Relaxed structures from a DFT study of these cases:
- an O vacancy near the interface of amorphous Al2O3 on bixbyite In2O3(001)
- an O vacancy with added F near the interface of amorphous Al2O3 on bixbyite In2O3(001)

They can include metastable forms and reference structures, such as a clean host or a free molecule. Learned potentials proposed many of the starting structures, and made any amorphous part.

A periodic cell (Al44FIn48O138, charge -1), relaxed in r2SCAN:
231
Lattice="10.1571 0 0 0 10.1571 0 0 0 26.5713" pbc="T T T"
O 9.629 3.216 -0.002
O 6.489 4.013 0.12
O 1.995 4.562 0.328
O 3.869 9.441 0.39
In 2.662 7.742 0.945
In 7.885 2.689 1.103
In 0.081 4.96 1.077
In 7.603 7.745 1.135
In 0.224 9.829 1.055
In 5.292 0.574 1.247
In 2.706 2.779 1.234
In 5.337 5.421 1.238
O 9.319 1.235 2.094
O 6.308 9.091 2.132
O 4.204 4.031 2.243
O 1.179 6.436 2.155
O 3.999 6.78 2.335
O 1.712 9.163 2.426
O 8.738 4.128 2.48
O 6.784 6.329 2.519
O 9.068 8.656 2.477
O 3.665 1.331 2.558
O 6.508 1.739 2.631
O 1.374 3.619 2.691
In 7.826 0.116 3.317
In 2.65 5.24 3.31
In 9.972 2.666 3.679
In 0.474 7.766 3.655
In 5.511 7.756 3.657
In 4.916 2.673 3.764
In 2.658 0.15 3.992
In 7.786 5.222 4.053
O 1.343 1.699 4.838
O 6.439 3.679 4.829
O 9.1 6.806 4.804
O 4.001 8.719 4.758
O 8.737 1.266 4.869
O 3.651 4.138 4.912
O 1.728 6.354 4.885
O 6.786 9.188 4.852
O 6.312 6.438 5.233
O 1.247 9.108 5.222
O 4.092 1.333 5.285
O 9.204 4.03 5.258
In 0.149 0.496 6.227
In 2.679 2.706 6.226
In 7.774 2.696 6.229
In 5.215 4.901 6.24
In 0.153 5.586 6.223
In 2.669 7.776 6.219
In 7.748 7.778 6.208
In 5.224 9.963 6.206
O 6.333 1.363 7.174
O 1.262 4.05 7.207
O 4.097 6.442 7.201
O 9.177 9.119 7.175
O 3.636 9.209 7.546
O 1.712 1.284 7.587
O 9.112 1.729 7.642
O 6.795 4.128 7.556
O 8.726 6.363 7.552
O 6.405 8.751 7.623
O 4.018 3.667 7.674
O 1.332 6.818 7.652
In 7.748 0.166 8.403
In 2.678 5.247 8.438
In 0.494 2.706 8.768
In 5.566 2.707 8.774
In 4.858 7.8 8.759
In 9.944 7.79 8.764
In 2.672 0.171 9.112
In 7.761 5.257 9.095
O 6.415 6.837 9.837
O 6.786 1.289 9.928
O 4.005 1.745 9.926
O 9.111 3.678 9.856
O 1.325 8.763 9.887
O 8.72 9.22 9.937
O 1.708 4.135 9.986
O 3.628 6.39 9.964
O 6.353 4.075 10.299
O 9.193 6.444 10.33
O 4.082 9.159 10.319
O 1.243 1.37 10.36
In 5.185 0.544 11.327
In 7.783 2.723 11.267
In 0.14 4.896 11.312
In 5.242 5.618 11.287
In 2.673 7.825 11.31
In 7.731 7.802 11.293
In 0.116 9.998 11.319
In 2.67 2.694 11.354
O 4.122 4.053 12.185
O 6.282 9.147 12.221
O 9.169 1.383 12.366
O 1.236 6.44 12.352
O 6.41 1.835 12.602
O 8.742 4.136 12.614
O 6.795 6.374 12.598
O 4.024 6.883 12.682
O 9.102 8.772 12.655
O 1.683 9.2 12.66
O 3.61 1.323 12.832
O 1.363 3.672 12.765
In 7.663 0.149 13.43
In 2.732 5.291 13.43
In 4.915 2.764 13.839
In 0.422 7.744 13.844
In 9.974 2.75 13.913
In 5.503 7.756 13.934
In 7.859 5.322 14.152
In 2.538 0.089 14.287
O 3.937 4.357 14.856
O 8.916 6.992 14.864
O 6.975 8.966 14.867
O 6.689 3.581 15.048
O 4.154 9.062 14.976
O 5.804 1.248 15.12
O 1.025 1.439 15.062
O 8.656 1.134 15.197
O 9.318 4.194 15.293
O 6.119 6.175 15.251
O 2.14 6.345 15.253
O 1.107 8.952 15.452
Al 7.229 2.017 15.764
Al 7.995 8.077 15.929
Al 4.763 0.188 16.027
Al 10.123 0.175 16.093
O 3.325 1.209 16.172
Al 5.953 4.734 16.215
O 1.602 3.924 16.29
Al 3.079 4.96 16.326
Al 1.883 2.129 16.691
Al 0.039 4.765 16.704
Al 1.724 7.286 16.747
O 9.123 9.051 16.912
O 4.62 4.091 17.194
O 0.138 6.495 17.199
O 7.416 4.869 17.328
O 7.035 7.632 17.33
O 0.646 1.04 17.513
O 7.231 2.092 17.519
O 5.616 10.005 17.496
O 3.033 6.222 17.627
O 1.422 8.474 18.09
O 9.709 3.827 18.177
O 2.374 2.831 18.328
Al 7.967 3.481 18.374
Al 7.435 6.285 18.357
Al 9.809 8.084 18.352
Al 5.852 8.43 18.433
Al 4.06 3.243 18.623
Al 6.495 0.864 18.698
O 4.174 8.249 18.871
O 5.894 6.426 19.145
Al 0.705 0.681 19.267
Al 1.006 3.59 19.387
Al 3.851 6.446 19.37
O 8.727 6.94 19.413
Al 2.585 8.743 19.379
O 4.933 1.84 19.46
O 6.786 9.415 19.554
O 9.693 9.487 19.613
O 6.887 3.922 19.692
O 2.408 0.281 19.838
O 4.09 4.567 19.815
O 7.683 1.446 19.969
O 0.12 2.144 20.091
O 1.138 5.128 20.086
O 2.419 7.292 20.331
Al 5.925 5.326 20.648
F 2.277 3.022 20.665
Al 8.187 9.843 20.654
Al 4.062 0.896 20.873
Al 6.551 2.55 20.903
O 4.626 6.507 21.185
Al 8.578 6.785 21.247
Al 3.733 3.86 21.496
Al 1.619 6.11 21.475
Al 9.313 2.274 21.597
O 5.748 1.103 21.731
O 7.334 5.661 21.701
O 5.486 3.894 21.791
O 7.857 8.364 21.783
O 3.765 9.52 21.846
O 9.135 0.535 22.024
O 7.802 2.965 22.083
O 10.036 6.24 22.096
O 3.484 2.067 22.231
Al 3.982 7.747 22.218
O 2.532 4.621 22.52
O 0.149 3.414 22.556
Al 1.819 2.86 22.847
O 2.413 7.253 22.843
O 1.403 1.031 22.99
Al 6.972 4.218 23.095
Al 3.017 0.285 23.191
Al 10.138 0.066 23.406
Al 9.962 5.006 23.406
Al 6.946 8.278 23.352
Al 5.827 1.154 23.494
O 5.215 7.761 23.567
O 0.112 8.566 23.958
O 6.99 9.994 24.002
O 6.203 2.731 24.162
O 8.445 4.669 24.182
O 6.132 5.386 24.158
O 4.319 0.769 24.302
O 7.967 7.361 24.446
Al 1.794 7.759 24.46
O 1.701 3.195 24.633
O 0.864 5.874 24.601
O 2.486 9.433 24.561
O 9.504 1.045 24.819
Al 4.848 6.395 24.864
Al 2.337 4.92 25.215
O 4.12 4.604 25.314
Al 7.495 5.79 25.26
Al 7.958 0.323 25.407
O 3.141 6.838 25.45
Al 9.485 7.745 25.39
Al 0.501 2.248 25.56
Al 5.272 3.266 25.561
Al 3.267 0.41 25.762
O 6.039 6.727 26.293
O 0.903 8.108 26.328
O 8.634 9.116 26.328
O 6.968 1.149 26.54
O 1.621 1.172 26.537
O 4.236 2.026 26.471
O 8.808 6.325 26.554

A periodic cell (Al44FIn48O138, charge +1), relaxed in r2SCAN:
231
Lattice="10.1571 0 0 0 10.1571 0 0 0 26.5713" pbc="T T T"
O 6.646 4.041 0.109
O 2.851 4.499 0.113
O 3.89 9.303 0.234
In 2.646 7.696 0.924
In 10.15 4.924 1.04
In 0.212 9.766 1.028
In 7.955 2.627 1.141
In 2.763 2.578 1.192
In 5.311 5.343 1.21
In 7.574 7.7 1.172
In 5.251 0.421 1.254
O 1.217 6.298 2
O 9.332 1.182 2.064
O 4.272 3.878 2.238
O 6.291 9.026 2.155
O 3.984 6.697 2.299
O 1.376 3.589 2.41
O 1.72 9.07 2.392
O 3.682 1.193 2.544
O 8.765 4.09 2.481
O 6.765 6.251 2.511
O 9.081 8.597 2.455
O 6.526 1.644 2.569
In 7.842 0.058 3.341
In 2.698 5.135 3.265
In 10.022 2.637 3.647
In 0.494 7.68 3.614
In 5.509 7.668 3.68
In 4.96 2.578 3.773
In 2.664 0.068 4.003
In 7.788 5.174 4.065
O 4.006 8.652 4.743
O 8.774 1.235 4.837
O 1.38 1.685 4.768
O 6.464 3.615 4.817
O 1.736 6.294 4.788
O 9.114 6.759 4.772
O 6.793 9.128 4.843
O 3.66 4.071 4.88
O 9.243 3.982 5.218
O 6.331 6.379 5.235
O 1.245 9.059 5.186
O 4.102 1.268 5.265
In 0.165 0.459 6.212
In 2.701 2.661 6.227
In 7.802 2.657 6.23
In 5.226 4.847 6.241
In 0.167 5.543 6.209
In 2.677 7.721 6.201
In 7.769 7.738 6.213
In 5.24 9.916 6.216
O 6.351 1.327 7.161
O 1.283 4.014 7.187
O 4.104 6.399 7.177
O 9.19 9.088 7.159
O 1.723 1.246 7.549
O 6.819 4.094 7.543
O 8.745 6.322 7.532
O 3.64 9.168 7.523
O 9.135 1.696 7.624
O 1.34 6.782 7.608
O 6.419 8.712 7.615
O 4.038 3.627 7.657
In 7.759 0.14 8.404
In 2.695 5.216 8.435
In 0.503 2.684 8.762
In 5.588 2.682 8.779
In 4.864 7.771 8.754
In 9.962 7.763 8.756
In 2.688 0.149 9.097
In 7.772 5.235 9.092
O 6.426 6.819 9.831
O 6.804 1.273 9.93
O 4.016 1.729 9.919
O 9.122 3.656 9.859
O 1.338 8.745 9.868
O 8.736 9.198 9.924
O 1.713 4.116 9.971
O 3.636 6.375 9.954
O 1.26 1.352 10.334
O 6.368 4.062 10.296
O 9.198 6.427 10.315
O 4.097 9.149 10.303
In 5.192 0.538 11.328
In 2.678 2.683 11.346
In 7.795 2.718 11.281
In 0.144 4.883 11.304
In 5.261 5.615 11.29
In 2.684 7.827 11.3
In 7.735 7.794 11.285
In 0.124 9.995 11.303
O 4.13 4.053 12.166
O 6.29 9.146 12.221
O 1.234 6.445 12.329
O 9.193 1.385 12.368
O 6.419 1.832 12.617
O 8.758 4.137 12.649
O 6.807 6.378 12.61
O 9.104 8.772 12.641
O 4.033 6.896 12.681
O 1.689 9.208 12.654
O 3.618 1.333 12.842
O 1.362 3.664 12.753
In 7.683 0.158 13.419
In 2.726 5.297 13.385
In 4.926 2.79 13.837
In 0.418 7.754 13.818
In 9.984 2.766 13.937
In 5.5 7.789 13.936
In 7.886 5.348 14.168
In 2.537 0.112 14.281
O 3.868 4.345 14.824
O 8.929 7.019 14.897
O 6.972 9.006 14.867
O 4.147 9.117 15.005
O 1.065 1.474 15.109
O 6.717 3.63 15.058
O 8.675 1.179 15.19
O 5.791 1.317 15.177
O 2.094 6.352 15.231
O 6.118 6.213 15.271
O 9.358 4.207 15.375
O 1.1 8.969 15.441
Al 7.25 2.062 15.774
Al 7.988 8.121 15.934
Al 4.754 0.24 16.071
Al 10.13 0.236 16.109
Al 6.003 4.777 16.236
O 3.334 1.256 16.323
Al 3.079 5.019 16.287
O 1.63 3.957 16.451
Al 1.699 7.393 16.668
Al 1.893 2.168 16.772
Al 0.068 4.832 16.768
O 9.115 9.115 16.909
O 4.625 4.15 17.152
O 0.161 6.563 17.254
O 7.458 4.917 17.369
O 7.044 7.681 17.352
O 7.306 2.151 17.538
O 5.638 10.025 17.516
O 0.586 1.162 17.558
O 3.018 6.291 17.582
O 1.417 8.612 17.998
Al 9.82 8.178 18.337
Al 8.001 3.539 18.435
O 9.776 4.015 18.395
Al 7.45 6.347 18.379
O 2.392 2.869 18.541
Al 5.862 8.477 18.476
Al 4.119 3.272 18.582
Al 6.507 0.924 18.696
O 4.168 8.265 18.926
O 5.933 6.546 19.222
Al 0.711 0.76 19.3
Al 3.784 6.466 19.282
Al 2.563 8.809 19.303
O 4.98 1.883 19.363
O 8.752 6.994 19.435
Al 1.067 3.622 19.497
O 6.805 9.487 19.581
O 9.693 9.576 19.607
O 2.429 0.346 19.741
O 6.9 4.013 19.719
O 4.165 4.622 19.711
O 7.685 1.541 19.999
O 2.178 7.282 20.097
O 0.258 2.22 20.26
Al 5.865 5.354 20.611
Al 8.206 9.945 20.649
O 1.791 4.739 20.685
Al 3.926 1.039 20.752
Al 6.493 2.635 20.904
O 4.383 6.418 21.171
Al 8.457 6.865 21.233
Al 1.491 6.363 21.411
Al 3.581 4.219 21.469
O 3.032 2.417 21.58
O 5.546 1.266 21.689
Al 9.295 2.363 21.699
O 3.754 9.522 21.73
O 5.4 3.975 21.778
O 7.176 5.813 21.759
O 7.872 8.464 21.796
O 9.946 6.203 21.971
O 9.081 0.635 22.059
O 7.757 3.082 22.095
F 1.219 9.462 22.064
Al 3.952 7.775 22.179
O 0.201 3.468 22.652
O 2.353 7.202 22.75
Al 1.897 2.882 23.032
Al 2.685 10.14 23.042
Al 6.782 4.265 23.101
O 2.886 4.466 23.108
Al 6.938 8.352 23.321
Al 0.015 10.148 23.302
O 1.397 1.191 23.421
Al 5.611 1.165 23.424
Al 9.845 5.025 23.393
O 5.204 7.837 23.485
O 3.989 0.856 24.028
O 10.152 8.509 24.017
O 6.816 10.043 23.986
O 6.069 2.713 24.132
O 8.3 4.729 24.149
O 5.893 5.344 24.287
Al 1.658 7.622 24.422
O 0.829 5.845 24.541
O 7.82 7.365 24.473
O 2.496 9.195 24.514
O 9.419 0.991 24.796
O 1.674 3.244 24.819
Al 2.443 4.902 24.837
Al 4.906 6.686 24.857
O 3.156 6.668 25.241
Al 7.862 0.366 25.348
Al 7.376 5.747 25.316
Al 9.346 7.778 25.422
Al 0.504 2.118 25.47
Al 3.22 0.299 25.615
Al 5.544 2.908 25.783
O 4.135 4.421 25.863
O 5.992 6.785 26.337
O 0.847 8.025 26.326
O 8.502 9.159 26.347
O 6.835 1.341 26.39
O 4.26 1.793 26.437
O 1.623 1.043 26.482
O 8.75 6.31 26.539
O 9.719 3.179 26.554

A periodic cell (Al44FIn48O138, net moment 1 μB), relaxed in r2SCAN:
231
Lattice="10.1571 0 0 0 10.1571 0 0 0 26.5713" pbc="T T T"
O 6.51 4.044 0.135
O 1.983 4.526 0.282
O 3.9 9.489 0.341
In 2.699 7.78 0.948
In 7.897 2.701 1.117
In 0.102 4.963 1.087
In 7.621 7.763 1.146
In 0.235 9.844 1.066
In 5.309 0.584 1.248
In 2.721 2.791 1.237
In 5.364 5.445 1.267
O 9.332 1.249 2.095
O 1.214 6.447 2.139
O 6.324 9.105 2.134
O 4.215 4.042 2.232
O 4.021 6.802 2.339
O 1.738 9.176 2.409
O 3.675 1.343 2.546
O 8.753 4.141 2.482
O 6.81 6.349 2.53
O 9.091 8.669 2.471
O 6.519 1.75 2.626
O 1.382 3.638 2.683
In 7.839 0.128 3.325
In 2.667 5.252 3.315
In 9.987 2.68 3.686
In 0.492 7.766 3.651
In 5.53 7.77 3.672
In 4.927 2.683 3.766
In 2.673 0.16 3.993
In 7.8 5.229 4.064
O 1.356 1.705 4.832
O 6.45 3.685 4.828
O 9.114 6.815 4.802
O 4.01 8.729 4.759
O 8.75 1.275 4.869
O 3.663 4.143 4.907
O 1.737 6.359 4.881
O 6.799 9.197 4.855
O 6.323 6.443 5.239
O 1.256 9.114 5.207
O 4.104 1.339 5.278
O 9.213 4.034 5.262
In 0.158 0.496 6.224
In 2.689 2.709 6.226
In 7.781 2.698 6.233
In 5.223 4.904 6.243
In 0.162 5.59 6.224
In 2.675 7.78 6.218
In 7.759 7.782 6.212
In 5.232 9.968 6.21
O 6.34 1.364 7.18
O 1.268 4.05 7.205
O 4.099 6.443 7.198
O 9.187 9.12 7.177
O 3.642 9.21 7.544
O 1.719 1.284 7.581
O 9.117 1.726 7.641
O 6.798 4.125 7.557
O 8.73 6.359 7.552
O 1.338 6.821 7.649
O 6.411 8.752 7.624
O 4.024 3.666 7.674
In 7.754 0.166 8.405
In 2.68 5.244 8.436
In 0.498 2.703 8.763
In 5.568 2.702 8.776
In 4.861 7.798 8.754
In 9.945 7.783 8.764
In 2.673 0.166 9.106
In 7.764 5.247 9.092
O 6.411 6.826 9.834
O 6.785 1.278 9.942
O 4.009 1.734 9.927
O 9.109 3.662 9.86
O 1.322 8.761 9.886
O 8.716 9.21 9.938
O 1.709 4.126 9.983
O 3.627 6.386 9.962
O 6.36 4.063 10.302
O 9.184 6.434 10.33
O 4.082 9.153 10.319
O 1.243 1.361 10.356
In 5.186 0.535 11.328
In 2.669 2.676 11.345
In 7.777 2.707 11.276
In 0.129 4.874 11.298
In 5.237 5.605 11.274
In 2.669 7.823 11.298
In 7.721 7.79 11.284
In 0.112 9.993 11.311
O 4.124 4.034 12.163
O 6.276 9.133 12.229
O 1.22 6.43 12.321
O 9.169 1.367 12.369
O 6.411 1.815 12.637
O 8.744 4.114 12.627
O 6.779 6.361 12.601
O 4.012 6.878 12.679
O 9.087 8.766 12.651
O 1.67 9.185 12.668
O 3.611 1.305 12.844
O 1.349 3.643 12.757
In 7.662 0.129 13.436
In 2.715 5.276 13.368
In 0.393 7.722 13.811
In 4.907 2.746 13.852
In 9.98 2.718 13.917
In 5.495 7.756 13.918
In 7.858 5.307 14.136
In 2.557 0.059 14.286
O 3.854 4.311 14.804
O 8.882 6.984 14.844
O 6.937 8.976 14.896
O 4.153 9.04 15.002
O 1.037 1.384 15.086
O 6.688 3.603 15.067
O 8.658 1.144 15.179
O 5.784 1.269 15.214
O 2.053 6.271 15.221
O 9.319 4.158 15.322
O 6.131 6.214 15.284
O 1.121 8.886 15.456
Al 7.242 2.036 15.774
Al 7.936 8.038 15.941
Al 4.774 0.141 16.085
Al 10.112 0.157 16.059
O 3.323 1.154 16.241
Al 5.992 4.774 16.238
Al 3.019 4.916 16.262
O 1.591 3.829 16.384
Al 0.059 4.78 16.683
Al 1.629 7.321 16.66
Al 1.903 2.059 16.752
O 9.115 9.041 16.841
O 4.609 4.115 17.121
O 0.059 6.514 17.164
O 7.426 4.907 17.371
O 7.076 7.646 17.437
O 0.571 1.057 17.538
O 7.323 2.096 17.54
O 2.756 6.085 17.603
O 5.575 9.938 17.595
O 1.395 8.489 18.069
O 9.776 3.935 18.261
Al 9.779 8.082 18.309
Al 8.011 3.524 18.383
Al 7.553 6.303 18.45
O 2.462 2.758 18.468
Al 4.176 3.237 18.577
Al 5.808 8.311 18.625
Al 6.516 0.867 18.715
O 4.1 7.878 18.857
Al 0.295 0.682 19.238
O 3.472 0.22 19.311
Al 1.087 3.583 19.322
Al 3.304 6.211 19.339
Al 2.614 8.757 19.344
O 5.209 2.02 19.446
O 6.227 6.664 19.486
O 8.914 6.876 19.464
O 9.352 9.492 19.464
O 7.048 4.033 19.742
O 4.276 4.612 19.661
O 6.568 9.498 19.74
O 7.752 1.467 20.008
O 0.232 2.219 20.134
O 1.84 4.894 20.21
F 1.524 10.029 20.213
O 2.182 7.333 20.324
Al 5.96 5.389 20.667
Al 8.069 9.841 20.712
Al 4.213 1.009 20.813
Al 6.557 2.637 20.87
O 4.35 6.254 21.298
Al 8.586 6.781 21.267
Al 3.752 4.238 21.425
O 3.192 2.425 21.499
Al 9.289 2.283 21.585
Al 1.684 6.164 21.625
O 5.712 1.227 21.774
O 5.498 3.945 21.779
O 7.327 5.707 21.811
O 7.873 8.364 21.815
O 3.77 9.525 21.786
O 9.175 0.531 21.989
O 10.076 6.125 22.017
O 7.802 2.983 22.102
Al 4.002 7.728 22.214
O 0.19 3.39 22.51
O 2.522 4.652 22.648
Al 1.876 2.858 22.807
O 2.415 7.344 22.873
O 1.5 1.001 22.954
Al 6.98 4.251 23.103
Al 2.958 0.045 23.189
Al 0.017 0.083 23.382
Al 9.989 4.957 23.41
Al 6.954 8.279 23.374
Al 5.796 1.2 23.52
O 5.229 7.755 23.528
O 0.131 8.585 23.954
O 6.938 10.014 24.01
O 4.149 0.954 24.114
O 6.215 2.751 24.186
O 8.47 4.672 24.192
O 6.151 5.393 24.198
O 7.977 7.374 24.46
Al 1.788 7.728 24.54
O 1.7 3.166 24.599
O 0.889 5.875 24.569
O 2.531 9.377 24.639
O 9.516 1.067 24.772
Al 4.858 6.38 24.899
Al 2.349 4.882 25.173
O 4.129 4.604 25.306
Al 7.521 5.792 25.286
Al 7.967 0.356 25.392
Al 9.481 7.778 25.401
O 3.161 6.832 25.466
Al 0.501 2.262 25.561
Al 5.298 3.299 25.581
Al 3.262 0.49 25.742
O 6.048 6.749 26.306
O 0.911 8.09 26.32
O 8.649 9.154 26.321
O 4.253 2.027 26.434
O 1.623 1.183 26.522
O 6.976 1.178 26.526
O 9.623 3.226 26.56
O 8.824 6.346 26.56

A periodic cell (Al44FIn48O138, charge +1), relaxed in r2SCAN:
231
Lattice="10.1571 0 0 0 10.1571 0 0 0 26.5713" pbc="T T T"
O 8.824 6.346 0.01
O 6.583 4.121 0.062
O 2.054 4.532 0.279
O 3.922 9.492 0.339
In 2.706 7.797 0.959
In 7.936 2.723 1.109
In 0.141 4.976 1.086
In 0.245 9.854 1.061
In 7.644 7.775 1.166
In 5.333 0.59 1.251
In 2.742 2.778 1.253
In 5.377 5.459 1.274
O 9.351 1.266 2.078
O 1.236 6.456 2.13
O 6.341 9.116 2.137
O 4.249 4.038 2.22
O 4.034 6.809 2.341
O 1.75 9.187 2.403
O 8.777 4.156 2.47
O 6.823 6.356 2.53
O 9.111 8.688 2.474
O 3.7 1.341 2.55
O 6.545 1.771 2.61
O 1.397 3.655 2.667
In 7.854 0.142 3.327
In 2.693 5.26 3.318
In 10.005 2.689 3.686
In 0.505 7.773 3.653
In 5.546 7.778 3.68
In 4.95 2.683 3.77
In 2.69 0.161 3.997
In 7.815 5.234 4.064
O 1.373 1.711 4.821
O 6.469 3.689 4.825
O 9.127 6.82 4.796
O 4.021 8.731 4.759
O 8.769 1.283 4.861
O 3.68 4.143 4.897
O 1.748 6.364 4.873
O 6.814 9.205 4.853
O 6.337 6.446 5.235
O 1.269 9.118 5.204
O 4.12 1.342 5.278
O 9.228 4.037 5.253
In 0.17 0.497 6.221
In 2.702 2.71 6.224
In 7.795 2.7 6.232
In 5.237 4.907 6.241
In 0.173 5.592 6.221
In 2.686 7.781 6.218
In 7.772 7.785 6.211
In 5.244 9.969 6.213
O 6.354 1.364 7.176
O 1.278 4.048 7.197
O 4.109 6.441 7.192
O 9.2 9.119 7.178
O 8.74 6.357 7.546
O 3.652 9.209 7.542
O 1.73 1.282 7.573
O 9.127 1.723 7.635
O 6.807 4.123 7.552
O 1.347 6.82 7.645
O 6.423 8.75 7.623
O 4.035 3.666 7.666
In 7.766 0.162 8.402
In 2.688 5.239 8.429
In 4.871 7.794 8.748
In 0.506 2.698 8.755
In 5.574 2.695 8.768
In 9.952 7.776 8.762
In 2.678 0.16 9.101
In 7.769 5.243 9.085
O 6.416 6.82 9.832
O 6.79 1.267 9.936
O 4.015 1.725 9.919
O 9.112 3.652 9.852
O 1.327 8.755 9.885
O 8.723 9.204 9.944
O 1.714 4.118 9.977
O 3.635 6.378 9.953
O 6.365 4.055 10.294
O 9.183 6.427 10.325
O 4.088 9.145 10.317
O 1.244 1.349 10.351
In 5.192 0.525 11.319
In 2.669 2.663 11.333
In 7.781 2.695 11.264
In 0.126 4.861 11.285
In 5.239 5.594 11.259
In 2.674 7.814 11.285
In 7.725 7.781 11.279
In 0.117 9.977 11.312
O 4.126 4.021 12.154
O 6.28 9.124 12.235
O 1.221 6.418 12.292
O 9.17 1.347 12.368
O 6.416 1.808 12.627
O 8.74 4.1 12.62
O 6.777 6.353 12.6
O 1.346 3.627 12.75
O 4.01 6.863 12.668
O 9.092 8.739 12.667
O 1.672 9.169 12.676
O 3.608 1.296 12.836
In 2.711 5.26 13.335
In 7.664 0.121 13.435
In 4.903 2.734 13.835
In 0.418 7.699 13.802
In 9.98 2.698 13.906
In 5.484 7.745 13.904
In 7.828 5.28 14.123
In 2.555 0.059 14.283
O 3.849 4.309 14.793
O 8.88 6.97 14.864
O 6.956 8.935 14.885
O 4.147 9.029 14.991
O 1.023 1.358 15.094
O 6.645 3.594 15.074
O 8.644 1.131 15.188
O 5.787 1.231 15.176
O 1.984 6.263 15.168
O 9.283 4.137 15.298
O 6.137 6.215 15.282
O 1.111 8.864 15.479
Al 7.221 2.025 15.767
Al 7.912 8.008 15.981
Al 4.767 0.128 16.077
Al 10.095 0.147 16.072
O 3.326 1.153 16.229
Al 5.959 4.778 16.244
Al 2.975 4.891 16.219
O 1.558 3.797 16.357
Al 1.566 7.336 16.622
Al 0.023 4.74 16.66
Al 1.9 2.033 16.769
O 9.1 9.024 16.85
O 4.556 4.172 17.15
O 10.151 6.494 17.104
O 7.383 4.9 17.382
O 7.274 2.103 17.527
O 2.637 6.066 17.529
O 7.064 7.609 17.472
O 5.633 9.909 17.539
O 0.586 1.016 17.561
O 1.363 8.408 18.128
O 9.733 3.899 18.225
Al 9.728 8.104 18.342
Al 7.972 3.508 18.386
O 2.437 2.783 18.466
Al 7.516 6.268 18.505
Al 4.141 3.284 18.619
Al 5.777 8.314 18.625
Al 6.466 0.873 18.703
O 4.066 7.774 18.722
Al 3.139 6.168 19.242
Al 0.309 0.656 19.275
Al 1.036 3.593 19.297
Al 2.667 8.798 19.342
O 3.586 0.141 19.36
O 5.217 2.094 19.443
O 8.912 6.864 19.478
O 9.299 9.507 19.461
O 6.232 6.712 19.571
O 4.177 4.676 19.72
O 6.528 9.515 19.742
O 7.062 4.1 19.763
O 7.735 1.493 19.977
O 0.239 2.218 20.144
O 1.675 5.03 20.066
F 1.451 9.934 20.264
O 2.351 7.352 20.404
Al 5.967 5.439 20.74
Al 8.024 9.861 20.709
Al 4.2 0.971 20.784
Al 6.551 2.637 20.854
Al 8.587 6.807 21.284
O 3.217 2.452 21.531
Al 3.826 4.263 21.514
O 4.476 6.195 21.545
Al 9.295 2.281 21.589
Al 1.666 6.172 21.625
O 5.71 1.22 21.758
O 5.544 3.926 21.788
O 7.846 8.371 21.827
O 7.359 5.696 21.87
O 3.792 9.513 21.856
O 9.158 0.532 21.986
O 10.066 6.149 22.041
O 7.805 2.969 22.094
Al 3.982 7.729 22.25
O 0.171 3.396 22.53
O 2.461 4.675 22.56
Al 1.868 2.864 22.778
O 2.392 7.335 22.907
O 1.49 1.012 22.954
Al 6.988 4.208 23.111
Al 2.957 0.069 23.205
Al 0.01 0.088 23.376
Al 9.965 4.965 23.424
Al 6.955 8.299 23.405
Al 5.791 1.2 23.502
O 5.223 7.8 23.598
O 0.104 8.589 23.963
O 6.948 10.034 24.019
O 4.154 0.968 24.138
O 6.216 2.758 24.176
O 8.439 4.661 24.215
O 6.111 5.403 24.173
O 7.951 7.339 24.477
O 1.743 3.189 24.578
O 0.871 5.863 24.591
Al 1.768 7.75 24.555
O 2.516 9.395 24.653
O 9.534 1.082 24.777
Al 4.859 6.475 24.909
Al 2.358 4.908 25.163
O 4.174 4.614 25.294
Al 7.979 0.381 25.394
Al 7.496 5.742 25.359
Al 9.458 7.773 25.407
Al 0.541 2.275 25.54
O 3.149 6.827 25.469
Al 5.331 3.279 25.598
Al 3.278 0.496 25.748
O 6.04 6.759 26.31
O 0.903 8.092 26.321
O 8.639 9.165 26.32
O 1.653 1.204 26.521
O 6.987 1.233 26.51
O 4.285 2.042 26.453
O 9.674 3.258 26.542
